Relaxed point defects in YAl3N4 (Cm)

Each is one defect in a periodic cell, named by the atoms that it adds and removes. Nearby atoms may have rearranged, and its site needn't be the most stable one. Unless it was free, the lattice is the bulk crystal's, which may come from another functional.

One interstitial Ni atom (Al24N32NiY8), relaxed in LDA with the lattice free:
65
Lattice="2.6311 -6.4949 -4.9796 -2.7862 -6.5092 4.9144 -1.2028 -0.112 -19.9169" pbc="T T T"
N 0.158 -6.693 -21.439
Y -1.244 -9.923 -19.94
N -1.183 -8.225 -18.677
N -1.078 -5.051 -18.704
N -1.37 -11.561 -18.642
N -1.164 -1.857 -18.628
N 1.633 -6.681 -18.414
Al 0.52 -8.301 -17.933
Al 0.622 -5.056 -17.903
N -2.486 -6.636 -16.658
N -2.574 -9.879 -16.552
N -2.478 -3.442 -16.635
N -0.013 -8.321 -16.072
N 0.042 -5.071 -16.077
Al -0.92 -6.667 -15.567
Al -0.887 -3.447 -15.609
Al -0.944 -9.909 -15.531
Y -3.887 -6.678 -14.99
N -1.575 -6.716 -13.778
N -1.541 -3.457 -13.794
N -1.152 -9.91 -13.521
Al -2.219 -8.317 -13.002
Al -2.319 -5.169 -12.944
Ni -0.22 -4.158 -12.785
Al 1.437 -6.532 -12.187
N 0.89 -8.172 -11.525
N 1.024 -4.839 -11.511
N -2.73 -8.332 -11.121
N -2.767 -5.101 -11.05
Al -3.63 -6.712 -10.531
Y -0.774 -8.076 -10.099
Y -0.745 -4.839 -10.14
Y -0.667 -1.621 -10.107
Y -0.865 -11.32 -10.009
N -0.288 -9.653 -8.785
N -0.474 -6.448 -8.735
N -0.46 -3.242 -8.722
Al 1.224 -6.492 -7.923
Al -1.958 -6.478 -7.578
Al -1.966 -3.285 -7.591
Al -1.162 -9.59 -7.202
N -1.696 -7.986 -6.485
N -1.847 -4.871 -6.544
N 0.501 -9.721 -6.145
N 0.762 -6.459 -6.059
N 0.757 -3.284 -6.044
Al -0.178 -4.88 -5.56
Al -0.167 -1.76 -5.466
Al -0.289 -11.378 -5.448
Al -0.166 -7.961 -5.425
N -3.067 -6.519 -3.841
N -0.54 -11.384 -3.573
N -0.488 -8.129 -3.517
N -0.434 -4.903 -3.511
N -0.366 -1.621 -3.523
Al -1.404 -6.503 -3.054
Al -1.547 -9.757 -2.99
Al -1.271 -3.245 -3.038
Al 1.244 -8.176 -2.559
Al 1.255 -4.929 -2.497
N -2.236 -6.546 -1.215
Y -0.265 -6.55 -0.095
Y -0.17 -3.298 -0.071
Al -1.374 -4.921 2.345
Al -1.421 -8.147 2.366
